Relaxed crystal structures

CuHgSi3P5 (C2), relaxed in HSE06:
{"group": "C2", "cell": {"a": 11.778, "b": 5.433, "c": 11.996, "beta": 88.59}, "sites": [["Hg", "4c", 0.153, 0.25, 0.0575], ["Si", "4c", 0.9574, 0.7412, 0.1588], ["Si", "4c", 0.2546, 0.7512, 0.2629], ["Cu", "4c", 0.0533, 0.2513, 0.3574], ["Si", "4c", 0.3548, 0.2473, 0.4498], ["P", "2a", 0, 0.9536, 0], ["P", "4c", 0.3153, -0.0128, 0.1222], ["P", "4c", 0.1044, 0.5244, 0.2179], ["P", "4c", 0.4045, 0.5038, 0.3039], ["P", "4c", 0.203, 1.0036, 0.4077], ["P", "2b", 0, 0.5149, 0.5]]}

CuHgSiPS2 (C2221), relaxed in HSE06:
{"group": "C222_1", "cell": {"a": 5.698, "b": 15.453, "c": 5.503}, "sites": [["Cu", "4b", 0, 0.7437, 0.25], ["Hg", "4b", 0, 0.0776, 0.25], ["Si", "4b", 0, 0.4118, 0.25], ["P", "4a", 0.2939, 0, 0], ["S", "8c", 0.276, 0.1705, 0.5434]]}

Cu6Hg3As4S12 (R3), relaxed in HSE06:
{"group": "R3", "cell": {"a": 13.783, "c": 9.49}, "sites": [["Hg", "9b", 0.553, 0.1508, 0], ["Cu", "9b", 0.0912, 0.3125, 0.0127], ["Cu", "9b", 0.2866, 0.219, 0.0159], ["As", "3a", 0, 0, 0.0272], ["As", "9b", 0.1658, 0.6212, -0.004], ["S", "9b", 0.068, 0.2915, 0.2574], ["S", "9b", 0.1248, 0.5943, 0.2337], ["S", "9b", 0.3002, 0.2354, 0.2591], ["S", "9b", 0.5397, 0.1672, 0.2637]]}

Cu6Hg3Sb4S12 (R3), relaxed in HSE06:
{"group": "R3", "cell": {"a": 14.139, "c": 9.564}, "sites": [["Cu", "9b", 0.0328, 0.5921, 0], ["Cu", "9b", 0.0503, 0.1574, 0.6768], ["Hg", "9b", 0.1073, 0.3621, 1.0054], ["Sb", "3a", 0, 0, 0.3094], ["Sb", "9b", 0.166, 0.1166, 0.9968], ["S", "9b", 0.0296, 0.6036, 0.7563], ["S", "9b", 0.0578, 0.1731, 0.4312], ["S", "9b", 0.1051, 0.3448, 0.7329], ["S", "9b", 0.1909, 0.1303, 0.7456]]}

Cu2HgSiO4 (Pmn21), relaxed in HSE06:
{"group": "Pmn2_1", "cell": {"a": 6.485, "b": 5.346, "c": 5.668}, "sites": [["Cu", "4b", 0.2004, 0.2954, 0], ["Hg", "2a", 0, 0.8166, 0.0129], ["Si", "2a", 0, 0.1847, 0.4636], ["O", "2a", 0, 0.8843, 0.403], ["O", "2a", 0, 0.2232, 0.7461], ["O", "4b", 0.2065, 0.3183, 0.3493]]}

CuHgSiPS2 (P21), relaxed in HSE06:
{"group": "P2_1", "cell": {"a": 7.764, "b": 6.361, "c": 9.941, "beta": 99.86}, "sites": [["Cu", "2a", 0.0224, 0.5031, 0.1127], ["Cu", "2a", 0.5224, 0.5, 0.1211], ["Hg", "2a", 0.3077, -0.0052, 0.231], ["Hg", "2a", 0.8604, 0.4942, 0.4346], ["Si", "2a", 0.7937, -0.0024, 0.209], ["Si", "2a", 0.3643, 0.4755, 0.4504], ["S", "2a", 0.9977, 0.8699, 0.1116], ["S", "2a", 0.5553, 0.8661, 0.102], ["S", "2a", 0.2954, 0.3997, 0.2379], ["S", "2a", 0.7916, 0.3321, 0.1898], ["P", "2a", 0.3813, 0.8294, 0.4609], ["P", "2a", 0.8452, 0.886, 0.4297]]}

CuHgSiPS2 (C2/m), relaxed in HSE06:
{"group": "C2/m", "cell": {"a": 23.772, "b": 3.823, "c": 8.361, "beta": 121.71}, "sites": [["Cu", "4i", 0.2573, 0, 0.6979], ["Hg", "2a", 0, 0, 0], ["Hg", "2c", 0, 0, 0.5], ["Si", "4i", 0.6247, 0, 0.39], ["P", "4i", 0.0603, 0, 0.3409], ["S", "4i", 0.7024, 0, 0.6664], ["S", "4i", 0.6309, 0, 0.1533]]}
